Relaxed crystal structures

Sr2OIF (Cmme), relaxed in r2SCAN+rVV10:
{"group": "Cmme", "cell": {"a": 6.031, "b": 13.34, "c": 6.018}, "sites": [["Sr", "8m", 0, 0.0839, 0.2283], ["O", "4a", 0.25, 0, 0], ["I", "4g", 0, 0.25, 0.7439], ["F", "4b", 0.25, 0, 0.5]]}

Sb2O5 (C2/c), relaxed in r2SCAN+rVV10:
{"group": "C2/c", "cell": {"a": 12.658, "b": 4.786, "c": 5.431, "beta": 103.87}, "sites": [["Sb", "8f", 0.1379, 0.2586, 0.279], ["O", "4e", 0, 0.0778, 0.25], ["O", "8f", 0.1022, 0.5862, 0.4479], ["O", "8f", 0.2027, 0.0798, 0.624]]}
